Relaxed crystal structures

Sc2Hf3N4 (Immm), relaxed in r2SCAN:
{"group": "Immm", "cell": {"a": 3.208, "b": 4.43, "c": 16.165}, "sites": [["Hf", "2a", 0, 0, 0], ["Sc", "4i", 0, 0, 0.2005], ["Hf", "4i", 0, 0, 0.3937], ["N", "4j", 0.5, 0, 0.1003], ["N", "4j", 0.5, 0, 0.3005]]}

Sc2Hf3N4 (R-3m), relaxed in r2SCAN:
{"group": "R-3m", "cell": {"a": 3.179, "c": 39.319}, "sites": [["Hf", "3a", 0, 0, 0], ["Hf", "6c", 0, 0, 0.2002], ["Sc", "6c", 0, 0, 0.4012], ["N", "6c", 0, 0, 0.0988], ["N", "6c", 0, 0, 0.3018]]}
